Relaxed crystal structures

Sr3Zn2Ga3 (Cmcm), relaxed in r2SCAN:
{"group": "Cmcm", "cell": {"a": 4.661, "b": 11.089, "c": 15.707}, "sites": [["Sr", "4c", 0, 0.0956, 0.25], ["Sr", "8f", 0, 0.3873, 0.1043], ["Zn", "8f", 0, 0.3136, 0.6005], ["Ga", "4c", 0, 0.7967, 0.25], ["Ga", "8f", 0, 0.1049, 0.0391]]}

SrZn2Sb2 (P-3m1), relaxed in PBEsol:
{"group": "P-3m1", "cell": {"a": 4.478, "c": 7.597}, "sites": [["Sr", "1a", 0, 0, 0], ["Zn", "2d", "1/3", "2/3", 0.3653], ["Sb", "2d", "1/3", "2/3", 0.7298]]}

Sr4Zn3Si5 (P-6m2), relaxed in r2SCAN:
{"group": "P-6m2", "cell": {"a": 4.232, "c": 18.297}, "sites": [["Sr", "2g", 0, 0, 0.1248], ["Sr", "2g", 0, 0, 0.3733], ["Zn", "1c", "1/3", "2/3", 0], ["Zn", "2i", "2/3", "1/3", 0.2507], ["Si", "1d", "1/3", "2/3", 0.5], ["Si", "1e", "2/3", "1/3", 0], ["Si", "1f", "2/3", "1/3", 0.5], ["Si", "2h", "1/3", "2/3", 0.2481]]}

Sr2Pt6Zn3 (R-3c), relaxed in r2SCAN:
{"group": "R-3c", "cell": {"a": 8.034, "c": 21.971}, "sites": [["Sr", "12c", 0, 0, 0.0898], ["Pt", "36f", 0.0183, 0.3735, 0.348], ["Zn", "18e", 0.1935, 0, 0.25]]}
